Relaxed surfaces of Ir2W2C (P63/mmc)

Miller indices refer to the conventional cell with roughly a = 2.8 Å, c = 18.6 Å. A slab's termination, or an adsorbate's site, needn't be the most stable one. Unless it was free, the lattice is the bulk crystal's, which may come from another functional.

A (0001) slab with F added as an adsorbate (C14FIr28W28), relaxed in r2SCAN with the first 35 atoms held:
71
Lattice="-1.4163 7.3591 0 -7.0813 2.453 0 0 0 31.2565" pbc="T T F"
Ir -1.416 0.818 6.163
Ir -5.665 3.271 6.163
Ir -2.833 3.271 6.163
Ir -7.081 5.724 6.163
Ir -4.249 5.724 6.163
Ir -1.416 5.724 6.163
Ir -5.665 8.177 6.163
W 0 0 8.241
W -4.249 2.453 8.241
W -1.416 2.453 8.241
W -5.665 4.906 8.241
W -2.833 4.906 8.241
W -7.081 7.359 8.241
W -4.249 7.359 8.241
C -1.416 0.818 9.653
C -5.665 3.271 9.653
C -2.833 3.271 9.653
C -7.081 5.724 9.653
C -4.249 5.724 9.653
C -1.416 5.724 9.653
C -5.665 8.177 9.653
W 0 0 11.062
W -4.249 2.453 11.062
W -1.416 2.453 11.062
W -5.665 4.906 11.062
W -2.833 4.906 11.062
W -7.081 7.359 11.062
W -4.249 7.359 11.062
Ir -1.416 0.818 13.194
Ir -5.665 3.271 13.194
Ir -2.833 3.271 13.194
Ir -7.081 5.724 13.194
Ir -4.249 5.724 13.194
Ir -1.416 5.724 13.194
Ir -5.665 8.177 13.194
Ir -2.834 1.633 15.557
Ir -7.085 4.089 15.556
Ir -4.25 4.089 15.554
Ir -1.417 4.089 15.556
Ir -5.668 6.542 15.556
Ir -2.833 6.543 15.557
Ir -7.083 8.993 15.556
W -4.251 2.452 17.678
W -1.418 2.453 17.682
W -5.669 4.906 17.678
W -2.834 4.907 17.678
W -7.084 7.359 17.682
W -4.252 7.36 17.682
W -1.42 7.358 17.682
C -2.833 1.636 19.093
C -7.084 4.086 19.093
C -4.251 4.088 19.079
C -1.419 4.087 19.092
C -5.667 6.542 19.092
C -2.837 6.542 19.093
C -7.085 8.995 19.092
W -4.25 2.468 20.504
W -1.417 2.455 20.511
W -5.656 4.897 20.504
W -2.849 4.9 20.504
W -7.084 7.359 20.512
W -4.254 7.359 20.512
W -1.418 7.357 20.511
Ir -2.83 1.623 22.575
Ir -7.096 4.09 22.575
Ir -4.25 4.089 22.575
Ir -1.41 4.095 22.573
Ir -5.678 6.545 22.573
Ir -2.827 6.552 22.574
Ir -7.08 8.985 22.573
F -4.244 4.09 24.575
